Relaxed structures from a DFT study of a neutral B atom on Si's site in H-covered 4H-SiC(11-20)

They can include metastable forms and reference structures, such as a clean host or a free molecule. Learned potentials proposed many of the starting structures, and made any amorphous part.

A slab (BC64H32Si63, net moment 1 μB), relaxed in r2SCAN+rVV10 with the first 32 atoms held:
160
Lattice="10.6518 0 0 0 10.0684 0 0 0 25" pbc="T T F"
H 2.848 2.021 6
H 8.174 2.021 6
H 1.073 4.538 6
H 6.399 4.538 6
H 4.253 7.055 6
H 9.579 7.055 6
H 0.702 9.572 6
H 6.028 9.572 6
H 0.509 2.25 6.335
H 5.835 2.25 6.335
H 4.06 4.767 6.335
H 9.386 4.767 6.335
H 1.266 7.284 6.335
H 6.592 7.284 6.335
H 3.041 9.801 6.335
H 8.367 9.801 6.335
Si 0 0 7.217
Si 5.326 0 7.217
C 0 1.89 7.217
C 5.326 1.89 7.217
Si 3.551 2.517 7.217
Si 8.877 2.517 7.217
C 3.551 4.407 7.217
C 8.877 4.407 7.217
Si 1.775 5.034 7.217
Si 7.101 5.034 7.217
C 1.775 6.924 7.217
C 7.101 6.924 7.217
Si 3.551 7.551 7.217
Si 8.877 7.551 7.217
C 3.551 9.441 7.217
C 8.877 9.441 7.217
Si 2.654 0.004 8.739
Si 7.98 0.004 8.74
C 2.662 1.895 8.742
C 7.988 1.895 8.743
Si 0.892 2.521 8.74
Si 6.218 2.52 8.739
C 0.892 4.402 8.745
C 6.218 4.401 8.743
Si 4.448 5.038 8.738
Si 9.774 5.038 8.739
C 4.439 6.929 8.741
C 9.765 6.929 8.742
Si 0.883 7.556 8.739
Si 6.209 7.556 8.739
C 0.883 9.436 8.745
C 6.209 9.436 8.744
Si 5.322 0.001 10.278
Si 10.648 0.002 10.28
C 0.001 1.894 10.276
C 5.327 1.893 10.274
Si 3.553 2.518 10.279
Si 8.879 2.518 10.279
C 3.554 4.405 10.274
C 8.881 4.405 10.276
Si 1.779 5.036 10.279
Si 7.106 5.036 10.275
C 1.774 6.928 10.275
C 7.101 6.928 10.273
Si 3.548 7.553 10.276
Si 8.875 7.553 10.279
C 3.547 9.44 10.276
C 8.873 9.44 10.276
Si 2.661 0.001 11.816
Si 7.988 0.001 11.817
C 2.663 1.894 11.814
C 7.991 1.895 11.815
Si 0.888 2.517 11.816
Si 6.214 2.515 11.812
C 0.89 4.405 11.815
C 6.216 4.403 11.81
Si 4.442 5.036 11.811
Si 9.768 5.036 11.815
C 4.439 6.928 11.809
C 9.765 6.929 11.814
Si 0.888 7.552 11.815
Si 6.214 7.552 11.812
C 0.886 9.439 11.816
C 6.212 9.438 11.814
C 5.326 1.892 13.348
C 3.549 4.401 13.349
Si 7.109 5.035 13.341
C 7.104 6.927 13.347
Si 3.549 7.554 13.346
Si 0.001 0.002 13.355
Si 5.325 -0.001 13.352
C 0.003 1.896 13.355
Si 3.55 2.514 13.354
Si 8.879 2.517 13.355
C 8.884 4.405 13.356
Si 1.775 5.036 13.356
C 1.775 6.929 13.351
Si 8.88 7.553 13.354
C 3.548 9.44 13.354
C 8.877 9.44 13.354
Si 2.663 0 14.899
Si 7.988 0.004 14.893
C 2.667 1.899 14.897
C 7.991 1.896 14.89
Si 0.891 2.521 14.897
Si 6.215 2.511 14.885
C 0.899 4.408 14.901
C 6.217 4.4 14.873
Si 4.452 5.041 14.876
Si 9.771 5.04 14.897
C 4.443 6.927 14.869
C 9.767 6.933 14.89
Si 0.89 7.555 14.893
Si 6.215 7.555 14.886
C 0.885 9.443 14.893
C 6.213 9.44 14.888
Si 10.643 0.009 16.432
C 5.322 1.886 16.419
C 10.646 1.898 16.434
Si 8.874 2.526 16.432
Si 3.573 2.553 16.425
C 8.87 4.407 16.438
Si 1.82 5.047 16.436
Si 7.095 5.046 16.402
C 1.779 6.931 16.425
C 7.115 6.926 16.413
Si 3.555 7.526 16.422
Si 8.877 7.564 16.428
C 3.554 9.422 16.437
C 8.87 9.447 16.437
Si 5.318 10.063 16.429
C 3.604 4.44 16.461
B 4.541 5.086 17.672
C 2.656 1.9 17.928
C 7.936 1.908 17.933
Si 0.902 2.534 17.95
Si 6.183 2.578 17.931
C 0.877 4.395 17.929
C 6.04 4.444 17.857
C 4.487 6.771 17.859
C 9.79 6.929 17.934
Si 6.199 7.513 17.944
Si 0.892 7.567 17.95
C 0.917 9.431 17.929
C 6.221 9.393 17.931
Si 2.665 0.021 17.954
Si 7.958 0.024 17.957
Si 9.778 5.057 17.957
H 3.944 4.763 18.738
H 3.168 2.285 18.819
H 8.446 2.266 18.835
H 1.4 4.743 18.831
H 6.504 4.853 18.765
H 3.955 7.087 18.767
H 9.282 7.3 18.832
H 5.704 9.748 18.833
H 0.404 9.775 18.837
H 0.213 2.065 19.191
H 5.509 2.11 19.18
H 9.09 4.591 19.196
H 1.584 7.101 19.188
H 6.918 7.072 19.177
H 3.348 9.622 19.196
H 8.659 9.648 19.197

A slab (BC64H32Si63, net moment 1 μB), relaxed in r2SCAN+rVV10 with the first 32 atoms held:
160
Lattice="10.6518 0 0 0 10.0684 0 0 0 25" pbc="T T F"
H 2.848 2.021 6
H 8.174 2.021 6
H 1.073 4.538 6
H 6.399 4.538 6
H 4.253 7.055 6
H 9.579 7.055 6
H 0.702 9.572 6
H 6.028 9.572 6
H 0.509 2.25 6.335
H 5.835 2.25 6.335
H 4.06 4.767 6.335
H 9.386 4.767 6.335
H 1.266 7.284 6.335
H 6.592 7.284 6.335
H 3.041 9.801 6.335
H 8.367 9.801 6.335
Si 0 0 7.217
Si 5.326 0 7.217
C 0 1.89 7.217
C 5.326 1.89 7.217
Si 3.551 2.517 7.217
Si 8.877 2.517 7.217
C 3.551 4.407 7.217
C 8.877 4.407 7.217
Si 1.775 5.034 7.217
Si 7.101 5.034 7.217
C 1.775 6.924 7.217
C 7.101 6.924 7.217
Si 3.551 7.551 7.217
Si 8.877 7.551 7.217
C 3.551 9.441 7.217
C 8.877 9.441 7.217
Si 2.654 0.004 8.74
Si 7.98 0.004 8.739
C 2.662 1.895 8.742
C 7.988 1.895 8.741
Si 0.892 2.521 8.739
Si 6.218 2.521 8.738
C 0.892 4.402 8.744
C 6.217 4.402 8.743
Si 4.447 5.038 8.739
Si 9.774 5.039 8.739
C 4.439 6.929 8.743
C 9.765 6.929 8.743
Si 0.884 7.555 8.74
Si 6.209 7.555 8.739
C 0.884 9.436 8.745
C 6.209 9.436 8.744
Si 5.322 0.001 10.279
Si 10.648 0.001 10.28
C 0.001 1.894 10.276
C 5.326 1.893 10.273
Si 3.552 2.518 10.278
Si 8.879 2.519 10.275
C 3.554 4.405 10.274
C 8.88 4.406 10.274
Si 1.779 5.036 10.278
Si 7.105 5.036 10.275
C 1.775 6.928 10.276
C 7.101 6.928 10.275
Si 3.549 7.553 10.279
Si 8.875 7.553 10.279
C 3.547 9.439 10.276
C 8.873 9.44 10.275
Si 2.662 0 11.817
Si 7.988 0.001 11.814
C 2.662 1.893 11.814
C 7.989 1.894 11.809
Si 0.889 2.517 11.814
Si 6.213 2.517 11.81
C 0.889 4.404 11.815
C 6.215 4.404 11.809
Si 4.439 5.035 11.813
Si 9.767 5.037 11.812
C 4.438 6.928 11.815
C 9.765 6.929 11.814
Si 0.889 7.552 11.816
Si 6.214 7.552 11.815
C 0.887 9.439 11.816
C 6.212 9.438 11.815
C 5.321 1.89 13.346
Si 8.88 2.52 13.342
C 3.55 4.403 13.349
Si 7.104 5.038 13.342
Si 0.002 0 13.356
C 0.003 1.894 13.355
Si 3.546 2.516 13.354
C 8.879 4.406 13.351
Si 1.776 5.035 13.352
C 1.775 6.928 13.355
C 7.104 6.929 13.352
Si 3.552 7.551 13.355
Si 8.879 7.553 13.354
C 3.549 9.438 13.355
C 8.878 9.439 13.351
Si 5.325 10.066 13.355
Si 2.666 0 14.899
Si 7.987 0.003 14.887
C 2.667 1.892 14.899
C 7.987 1.896 14.871
Si 0.887 2.519 14.897
Si 6.215 2.521 14.876
C 0.89 4.406 14.892
C 6.215 4.404 14.872
Si 4.439 5.036 14.885
Si 9.77 5.043 14.886
C 4.441 6.928 14.889
C 9.765 6.935 14.895
Si 0.892 7.555 14.896
Si 6.214 7.551 14.894
C 0.887 9.442 14.895
C 6.215 9.439 14.891
Si 5.338 0.029 16.437
Si 10.64 0.004 16.433
C 10.63 1.893 16.442
Si 3.587 2.525 16.428
Si 8.855 2.538 16.403
C 3.554 4.401 16.419
C 8.879 4.409 16.425
Si 1.79 5.038 16.428
Si 7.107 5.018 16.409
C 1.787 6.928 16.432
C 7.104 6.915 16.433
Si 3.563 7.551 16.436
Si 8.868 7.565 16.434
C 3.564 9.44 16.435
C 8.865 9.453 16.436
C 5.369 1.922 16.454
B 6.279 2.59 17.654
Si 7.946 0.08 17.941
C 2.656 1.89 17.931
C 7.798 1.952 17.864
C 6.193 4.225 17.861
C 0.866 4.391 17.927
Si 4.487 4.994 17.937
C 4.48 6.881 17.933
C 9.786 6.927 17.935
C 0.917 9.425 17.929
C 6.234 9.416 17.937
Si 2.665 0.017 17.955
Si 0.898 2.528 17.955
Si 9.772 5.053 17.954
Si 0.889 7.563 17.952
Si 6.217 7.553 17.961
H 5.776 2.183 18.752
H 3.17 2.263 18.826
H 8.253 2.376 18.768
H 6.743 4.495 18.773
H 1.38 4.74 18.833
H 3.967 7.224 18.84
H 9.281 7.297 18.835
H 0.404 9.769 18.837
H 5.721 9.796 18.832
H 0.209 2.06 19.195
H 3.796 4.549 19.183
H 9.085 4.588 19.191
H 1.576 7.094 19.192
H 6.916 7.071 19.19
H 3.343 9.614 19.198
H 8.68 9.759 19.182

A slab (BC64H32Si63, net moment 1 μB), relaxed in r2SCAN+rVV10 with the first 32 atoms held:
160
Lattice="10.6518 0 0 0 10.0684 0 0 0 25" pbc="T T F"
H 2.848 2.021 6
H 8.174 2.021 6
H 1.073 4.538 6
H 6.399 4.538 6
H 4.253 7.055 6
H 9.579 7.055 6
H 0.702 9.572 6
H 6.028 9.572 6
H 0.509 2.25 6.335
H 5.835 2.25 6.335
H 4.06 4.767 6.335
H 9.386 4.767 6.335
H 1.266 7.284 6.335
H 6.592 7.284 6.335
H 3.041 9.801 6.335
H 8.367 9.801 6.335
Si 0 0 7.217
Si 5.326 0 7.217
C 0 1.89 7.217
C 5.326 1.89 7.217
Si 3.551 2.517 7.217
Si 8.877 2.517 7.217
C 3.551 4.407 7.217
C 8.877 4.407 7.217
Si 1.775 5.034 7.217
Si 7.101 5.034 7.217
C 1.775 6.924 7.217
C 7.101 6.924 7.217
Si 3.551 7.551 7.217
Si 8.877 7.551 7.217
C 3.551 9.441 7.217
C 8.877 9.441 7.217
Si 2.653 0.004 8.739
Si 7.98 0.004 8.739
C 2.662 1.895 8.742
C 7.988 1.895 8.743
Si 0.892 2.521 8.741
Si 6.218 2.521 8.739
C 0.893 4.402 8.747
C 6.218 4.401 8.744
Si 4.447 5.038 8.739
Si 9.774 5.038 8.739
C 4.439 6.929 8.741
C 9.765 6.929 8.742
Si 0.883 7.555 8.738
Si 6.209 7.555 8.738
C 0.883 9.436 8.744
C 6.209 9.436 8.744
Si 5.322 0 10.278
Si 10.647 0.003 10.279
C 0.001 1.896 10.278
C 5.327 1.893 10.275
Si 3.553 2.518 10.278
Si 8.88 2.519 10.278
C 3.554 4.404 10.274
C 8.881 4.405 10.276
Si 1.779 5.036 10.285
Si 7.106 5.035 10.278
C 1.774 6.929 10.273
C 7.101 6.927 10.273
Si 3.547 7.552 10.276
Si 8.874 7.553 10.277
C 3.546 9.439 10.274
C 8.873 9.44 10.275
Si 2.66 0.001 11.813
Si 7.987 0 11.814
C 2.663 1.893 11.812
C 7.991 1.893 11.814
Si 0.889 2.52 11.819
Si 6.215 2.514 11.814
C 0.892 4.406 11.827
C 6.217 4.402 11.814
Si 4.439 5.033 11.812
Si 9.77 5.035 11.813
C 4.438 6.926 11.81
C 9.763 6.928 11.812
Si 6.212 7.549 11.811
Si 0.886 7.554 11.81
C 0.884 9.442 11.815
C 6.212 9.436 11.813
C 3.548 4.399 13.346
Si 7.106 5.032 13.35
C 1.776 6.933 13.341
C 7.099 6.924 13.349
Si 3.549 7.551 13.345
Si 8.874 7.552 13.348
C 3.548 9.436 13.349
Si 5.323 10.064 13.349
Si 0.002 0.003 13.358
C 0.008 1.905 13.364
C 5.325 1.889 13.35
Si 3.549 2.513 13.351
Si 8.88 2.513 13.354
C 8.885 4.4 13.352
Si 1.777 5.046 13.374
C 8.875 9.439 13.351
C 2.66 1.886 14.886
C 7.989 1.887 14.888
Si 0.895 2.548 14.909
Si 6.213 2.507 14.888
C 6.22 4.395 14.888
Si 4.434 5.036 14.869
Si 9.769 5.039 14.888
C 4.434 6.918 14.878
C 9.753 6.927 14.883
Si 0.885 7.532 14.882
Si 6.208 7.542 14.887
C 0.883 9.425 14.891
C 6.208 9.428 14.886
Si 2.654 10.057 14.888
Si 7.984 10.064 14.889
C 0.932 4.456 14.956
B 1.473 5.15 16.336
C -0.001 1.888 16.429
C 5.325 1.867 16.424
Si 3.55 2.497 16.416
Si 8.881 2.513 16.423
C 3.683 4.348 16.424
C 8.876 4.394 16.419
Si 7.106 5.029 16.427
C 1.743 6.789 16.395
C 7.098 6.917 16.427
Si 3.509 7.492 16.412
Si 8.868 7.553 16.421
C 3.53 9.396 16.424
C 8.873 9.433 16.428
Si 5.306 10.041 16.421
Si 10.647 10.064 16.426
C 0.972 4.468 17.697
C 2.648 1.872 17.922
C 7.968 1.876 17.931
Si 6.215 2.51 17.948
Si 0.934 2.604 17.888
C 6.195 4.375 17.937
Si 9.829 5.041 17.894
C 4.439 6.906 17.932
C 9.78 6.905 17.923
Si 0.893 7.513 17.924
Si 6.194 7.545 17.945
C 0.915 9.386 17.913
C 6.23 9.406 17.926
Si 2.647 10.065 17.946
Si 7.976 0.003 17.95
Si 4.436 5.041 17.975
H 1.483 4.88 18.578
H 3.163 2.24 18.817
H 8.478 2.247 18.828
H 6.719 4.714 18.842
H 3.931 7.288 18.825
H 9.281 7.253 18.834
H 0.397 9.707 18.828
H 5.715 9.754 18.831
H 5.524 2.039 19.186
H 0.239 2.271 19.169
H 9.275 4.509 19.173
H 3.75 4.56 19.207
H 1.569 7.068 19.18
H 6.879 7.072 19.186
H 3.339 9.613 19.189
H 8.661 9.605 19.191

A slab (BC64H32Si63, net moment 1 μB), relaxed in r2SCAN+rVV10 with the first 32 atoms held:
160
Lattice="10.6518 0 0 0 10.0684 0 0 0 25" pbc="T T F"
H 2.848 2.021 6
H 8.174 2.021 6
H 1.073 4.538 6
H 6.399 4.538 6
H 4.253 7.055 6
H 9.579 7.055 6
H 0.702 9.572 6
H 6.028 9.572 6
H 0.509 2.25 6.335
H 5.835 2.25 6.335
H 4.06 4.767 6.335
H 9.386 4.767 6.335
H 1.266 7.284 6.335
H 6.592 7.284 6.335
H 3.041 9.801 6.335
H 8.367 9.801 6.335
Si 0 0 7.217
Si 5.326 0 7.217
C 0 1.89 7.217
C 5.326 1.89 7.217
Si 3.551 2.517 7.217
Si 8.877 2.517 7.217
C 3.551 4.407 7.217
C 8.877 4.407 7.217
Si 1.775 5.034 7.217
Si 7.101 5.034 7.217
C 1.775 6.924 7.217
C 7.101 6.924 7.217
Si 3.551 7.551 7.217
Si 8.877 7.551 7.217
C 3.551 9.441 7.217
C 8.877 9.441 7.217
Si 2.653 0.004 8.738
Si 7.98 0.004 8.74
C 2.661 1.894 8.741
C 7.989 1.895 8.744
Si 0.891 2.521 8.741
Si 6.218 2.521 8.739
C 0.892 4.401 8.748
C 6.219 4.402 8.745
Si 4.448 5.038 8.738
Si 9.773 5.038 8.742
C 4.44 6.928 8.74
C 9.765 6.929 8.742
Si 0.882 7.555 8.737
Si 6.209 7.555 8.738
C 0.883 9.436 8.744
C 6.21 9.436 8.743
Si 5.322 0.001 10.277
Si 10.646 0.003 10.278
C 0 1.894 10.279
C 5.327 1.894 10.275
Si 3.552 2.518 10.276
Si 8.878 2.519 10.282
C 3.555 4.404 10.272
C 8.882 4.406 10.281
Si 1.78 5.036 10.283
Si 7.108 5.035 10.279
C 1.775 6.928 10.27
C 7.102 6.927 10.273
Si 3.549 7.552 10.273
Si 8.874 7.553 10.277
C 3.547 9.439 10.272
C 8.872 9.44 10.276
Si 2.659 0 11.809
Si 7.988 0.002 11.816
C 2.66 1.892 11.809
C 7.992 1.896 11.82
Si 0.885 2.514 11.822
Si 6.215 2.516 11.815
C 0.885 4.401 11.825
C 6.223 4.404 11.817
Si 4.445 5.033 11.807
Si 9.764 5.035 11.825
C 4.441 6.926 11.806
C 9.764 6.929 11.813
Si 0.886 7.553 11.804
Si 6.215 7.55 11.811
C 0.883 9.442 11.813
C 6.213 9.438 11.812
C 5.322 1.891 13.348
Si 3.546 2.511 13.345
C 3.551 4.399 13.336
C 1.777 6.925 13.329
C 7.104 6.927 13.348
Si 3.552 7.551 13.338
C 3.548 9.436 13.343
Si 5.324 10.067 13.347
Si 0.001 0.002 13.357
C 0.004 1.906 13.374
Si 8.877 2.52 13.364
C 8.894 4.407 13.379
Si 1.783 5.037 13.352
Si 7.107 5.034 13.36
Si 8.877 7.552 13.35
C 8.876 9.441 13.354
Si 7.983 0.001 14.891
C 2.654 1.882 14.877
C 7.979 1.894 14.896
Si 0.902 2.541 14.919
Si 6.199 2.513 14.89
C 6.197 4.4 14.89
Si 4.421 5.036 14.87
Si 9.797 5.047 14.927
C 4.447 6.924 14.867
C 9.758 6.933 14.888
Si 0.887 7.524 14.871
Si 6.215 7.552 14.883
C 0.887 9.417 14.884
C 6.208 9.44 14.885
Si 2.655 10.06 14.879
C 0.957 4.449 14.983
B 1.964 5.151 16.058
C 1.81 6.76 16.341
Si 5.301 0.002 16.414
C 5.282 1.901 16.419
C 10.642 1.874 16.438
Si 3.502 2.546 16.406
Si 8.871 2.517 16.433
C 3.397 4.449 16.383
C 8.864 4.399 16.44
Si 7.082 5.033 16.425
C 7.098 6.922 16.425
Si 3.542 7.529 16.396
Si 8.867 7.554 16.423
C 3.54 9.414 16.407
C 8.868 9.434 16.433
Si 10.646 10.041 16.419
C 2.631 1.863 17.923
C 7.941 1.893 17.933
Si 6.179 2.528 17.94
C 6.107 4.388 17.896
Si 4.349 5.062 17.902
C 4.44 6.927 17.918
C 9.796 6.906 17.914
Si 0.927 7.439 17.864
Si 6.194 7.557 17.941
C 0.94 9.323 17.878
C 6.222 9.422 17.917
Si 2.657 10.049 17.932
Si 7.966 0.018 17.951
Si 0.865 2.432 17.995
Si 9.677 5.05 18
C 0.66 4.239 18.262
H 3.146 2.22 18.822
H 8.439 2.261 18.839
H 6.572 4.755 18.821
H 3.923 7.308 18.805
H 9.357 7.333 18.824
H 0.415 9.588 18.806
H 5.708 9.768 18.824
H 1.38 4.727 18.918
H 3.674 4.591 19.147
H 1.612 6.988 19.112
H 0.197 1.81 19.186
H 5.5 2.055 19.183
H 8.846 4.683 19.19
H 6.885 7.093 19.181
H 3.348 9.601 19.176
H 8.653 9.626 19.193

A slab (BC64H32Si63, net moment 1 μB), relaxed in r2SCAN+rVV10 with the first 32 atoms held:
160
Lattice="10.6518 0 0 0 10.0684 0 0 0 25" pbc="T T F"
H 2.848 2.021 6
H 8.174 2.021 6
H 1.073 4.538 6
H 6.399 4.538 6
H 4.253 7.055 6
H 9.579 7.055 6
H 0.702 9.572 6
H 6.028 9.572 6
H 0.509 2.25 6.335
H 5.835 2.25 6.335
H 4.06 4.767 6.335
H 9.386 4.767 6.335
H 1.266 7.284 6.335
H 6.592 7.284 6.335
H 3.041 9.801 6.335
H 8.367 9.801 6.335
Si 0 0 7.217
Si 5.326 0 7.217
C 0 1.89 7.217
C 5.326 1.89 7.217
Si 3.551 2.517 7.217
Si 8.877 2.517 7.217
C 3.551 4.407 7.217
C 8.877 4.407 7.217
Si 1.775 5.034 7.217
Si 7.101 5.034 7.217
C 1.775 6.924 7.217
C 7.101 6.924 7.217
Si 3.551 7.551 7.217
Si 8.877 7.551 7.217
C 3.551 9.441 7.217
C 8.877 9.441 7.217
Si 2.654 0.005 8.741
Si 7.98 0.004 8.739
C 2.663 1.895 8.746
C 7.988 1.895 8.743
Si 0.893 2.521 8.739
Si 6.218 2.521 8.739
C 0.891 4.402 8.743
C 6.217 4.402 8.743
Si 4.447 5.038 8.738
Si 9.773 5.038 8.739
C 4.439 6.929 8.743
C 9.765 6.929 8.742
Si 0.883 7.556 8.739
Si 6.209 7.555 8.739
C 0.884 9.436 8.744
C 6.21 9.436 8.744
Si 5.323 0.001 10.279
Si 10.649 0.001 10.278
C 0.001 1.894 10.275
C 5.327 1.893 10.274
Si 3.553 2.519 10.285
Si 8.879 2.519 10.278
C 3.554 4.406 10.273
C 8.879 4.405 10.274
Si 1.779 5.036 10.276
Si 7.104 5.035 10.277
C 1.775 6.928 10.274
C 7.101 6.928 10.274
Si 3.549 7.555 10.278
Si 8.874 7.553 10.277
C 3.548 9.441 10.277
C 8.874 9.439 10.275
Si 2.664 0.003 11.819
Si 7.99 0 11.815
C 2.664 1.895 11.827
C 7.99 1.894 11.815
Si 0.891 2.518 11.811
Si 6.212 2.516 11.812
C 0.887 4.405 11.81
C 6.213 4.403 11.81
Si 4.439 5.038 11.81
Si 9.764 5.035 11.812
C 4.438 6.933 11.815
C 9.765 6.928 11.812
Si 0.888 7.552 11.811
Si 6.214 7.551 11.813
C 0.889 9.439 11.813
C 6.214 9.438 11.814
C 5.323 1.891 13.348
C 3.547 4.406 13.338
Si 1.774 5.037 13.344
Si 7.098 5.031 13.347
C 1.776 6.93 13.348
C 7.104 6.922 13.348
C 0.006 1.892 13.35
Si 3.549 2.527 13.373
Si 8.878 2.518 13.351
C 8.874 4.403 13.35
Si 3.551 7.552 13.358
Si 8.878 7.55 13.35
C 3.549 9.449 13.361
C 8.881 9.438 13.352
Si 0.006 10.067 13.352
Si 5.328 10.066 13.353
Si 2.678 0.036 14.909
C 7.991 1.89 14.89
Si 0.888 2.526 14.885
Si 6.207 2.522 14.874
C 0.879 4.409 14.878
C 6.21 4.399 14.883
Si 4.421 4.999 14.887
Si 9.76 5.038 14.887
C 4.436 6.905 14.89
C 9.767 6.932 14.888
Si 6.213 7.532 14.887
Si 0.893 7.557 14.886
C 0.899 9.448 14.89
C 6.22 9.418 14.88
Si 7.989 10.063 14.89
C 2.702 1.951 14.96
B 3.214 2.657 16.336
Si 10.649 0.008 16.421
C 5.469 1.824 16.429
C 10.643 1.897 16.417
Si 8.877 2.521 16.431
C 3.523 4.272 16.391
C 8.875 4.403 16.43
Si 1.778 5.03 16.408
Si 7.102 5.023 16.421
C 1.787 6.921 16.419
C 7.108 6.91 16.427
Si 3.552 7.544 16.418
Si 8.875 7.556 16.423
C 3.569 9.426 16.42
C 8.879 9.436 16.429
Si 5.335 10.037 16.423
C 2.723 1.98 17.701
Si 2.689 0.102 17.888
Si 0.936 2.541 17.895
C 0.861 4.396 17.916
C 6.176 4.367 17.918
Si 4.409 4.97 17.915
Si 9.771 5.06 17.949
C 4.444 6.862 17.911
C 9.799 6.936 17.93
Si 0.905 7.58 17.942
C 6.242 9.381 17.935
C 0.949 9.452 17.913
C 7.984 1.872 17.95
Si 6.222 2.515 17.974
Si 6.198 7.516 17.951
Si 7.984 10.063 17.959
H 3.231 2.401 18.577
H 8.497 2.237 18.849
H 1.381 4.741 18.82
H 6.657 4.744 18.83
H 3.928 7.215 18.813
H 9.289 7.304 18.828
H 5.719 9.739 18.832
H 0.441 9.792 18.825
H 0.375 2.019 19.177
H 5.528 2.038 19.206
H 3.744 4.535 19.177
H 9.081 4.603 19.191
H 6.885 7.039 19.189
H 1.589 7.109 19.184
H 8.682 9.599 19.193
H 3.362 9.82 19.174

A slab (BC64H32Si63, net moment 1 μB), relaxed in r2SCAN+rVV10 with the first 32 atoms held:
160
Lattice="10.6518 0 0 0 10.0684 0 0 0 25" pbc="T T F"
H 2.848 2.021 6
H 8.174 2.021 6
H 1.073 4.538 6
H 6.399 4.538 6
H 4.253 7.055 6
H 9.579 7.055 6
H 0.702 9.572 6
H 6.028 9.572 6
H 0.509 2.25 6.335
H 5.835 2.25 6.335
H 4.06 4.767 6.335
H 9.386 4.767 6.335
H 1.266 7.284 6.335
H 6.592 7.284 6.335
H 3.041 9.801 6.335
H 8.367 9.801 6.335
Si 0 0 7.217
Si 5.326 0 7.217
C 0 1.89 7.217
C 5.326 1.89 7.217
Si 3.551 2.517 7.217
Si 8.877 2.517 7.217
C 3.551 4.407 7.217
C 8.877 4.407 7.217
Si 1.775 5.034 7.217
Si 7.101 5.034 7.217
C 1.775 6.924 7.217
C 7.101 6.924 7.217
Si 3.551 7.551 7.217
Si 8.877 7.551 7.217
C 3.551 9.441 7.217
C 8.877 9.441 7.217
Si 2.654 0.004 8.741
Si 7.98 0.004 8.739
C 2.663 1.895 8.746
C 7.989 1.895 8.743
Si 0.892 2.521 8.741
Si 6.218 2.521 8.738
C 0.892 4.401 8.743
C 6.218 4.402 8.743
Si 4.447 5.038 8.738
Si 9.774 5.038 8.738
C 4.439 6.929 8.742
C 9.765 6.929 8.742
Si 0.883 7.555 8.739
Si 6.209 7.555 8.738
C 0.883 9.436 8.745
C 6.209 9.436 8.743
Si 5.322 0.001 10.277
Si 10.648 0 10.28
C 0.002 1.893 10.278
C 5.328 1.894 10.272
Si 3.554 2.519 10.283
Si 8.881 2.518 10.278
C 3.554 4.405 10.272
C 8.881 4.405 10.274
Si 1.779 5.035 10.277
Si 7.106 5.036 10.275
C 1.774 6.928 10.274
C 7.101 6.928 10.273
Si 3.548 7.554 10.278
Si 8.874 7.553 10.277
C 3.546 9.441 10.278
C 8.873 9.439 10.275
Si 7.989 0.001 11.815
C 2.66 1.891 11.825
C 7.996 1.894 11.816
Si 0.886 2.516 11.821
Si 6.219 2.518 11.807
C 0.889 4.403 11.811
C 6.216 4.406 11.809
Si 4.441 5.038 11.807
Si 9.766 5.034 11.813
C 4.438 6.932 11.813
C 9.763 6.927 11.813
Si 0.886 7.55 11.813
Si 6.214 7.552 11.812
C 0.884 9.437 11.817
C 6.213 9.439 11.811
Si 2.659 10.066 11.821
Si 5.323 0.001 13.345
C 5.327 1.894 13.335
C 3.552 4.404 13.337
C 8.878 4.403 13.35
Si 1.775 5.032 13.346
Si 7.104 5.036 13.345
C 1.774 6.926 13.349
Si 0.002 -0.001 13.359
C 0.015 1.891 13.371
Si 3.557 2.522 13.355
Si 8.88 2.515 13.359
C 7.1 6.93 13.35
Si 3.547 7.552 13.353
Si 8.877 7.552 13.352
C 3.547 9.444 13.362
C 8.875 9.439 13.355
Si 2.675 0.031 14.915
C 7.973 1.89 14.891
Si 0.921 2.521 14.914
Si 6.194 2.521 14.874
C 0.885 4.399 14.878
C 6.217 4.405 14.875
Si 4.44 5.017 14.875
Si 9.767 5.034 14.887
C 4.432 6.914 14.888
C 9.765 6.93 14.889
Si 0.894 7.547 14.891
Si 6.206 7.551 14.888
C 0.895 9.446 14.895
C 6.198 9.443 14.887
Si 7.977 10.065 14.891
C 2.734 1.944 14.98
B 3.716 2.643 16.09
Si 5.27 0.032 16.403
C 5.168 1.941 16.379
C 10.645 1.884 16.436
Si 8.868 2.518 16.422
C 3.556 4.253 16.385
C 8.876 4.399 16.422
Si 1.802 4.983 16.403
Si 7.106 5.034 16.415
C 1.784 6.887 16.42
C 7.098 6.923 16.422
Si 3.537 7.537 16.417
Si 8.867 7.553 16.423
C 3.534 9.42 16.434
C 8.868 9.434 16.429
Si 10.643 10.063 16.431
Si 7.95 0.012 17.938
C 7.907 1.88 17.895
Si 6.144 2.522 17.889
C 0.87 4.38 17.918
C 6.186 4.374 17.905
Si 4.434 4.982 17.901
Si 9.771 5.039 17.943
C 4.439 6.867 17.905
C 9.776 6.907 17.927
Si 0.882 7.525 17.939
Si 6.178 7.556 17.931
C 0.905 9.388 17.926
C 6.199 9.43 17.901
Si 0.864 2.527 17.965
Si 2.658 10.023 17.978
C 2.55 1.792 18.132
H 3.282 2.316 18.743
H 8.363 2.268 18.814
H 1.384 4.73 18.822
H 6.686 4.705 18.825
H 3.921 7.207 18.809
H 9.278 7.28 18.83
H 0.391 9.721 18.838
H 5.7 9.772 18.818
H 5.478 2.051 19.141
H 3.747 4.534 19.148
H 0.112 2.082 19.185
H 9.092 4.565 19.185
H 1.565 7.06 19.183
H 6.872 7.118 19.18
H 3.351 9.493 19.191
H 8.628 9.627 19.188
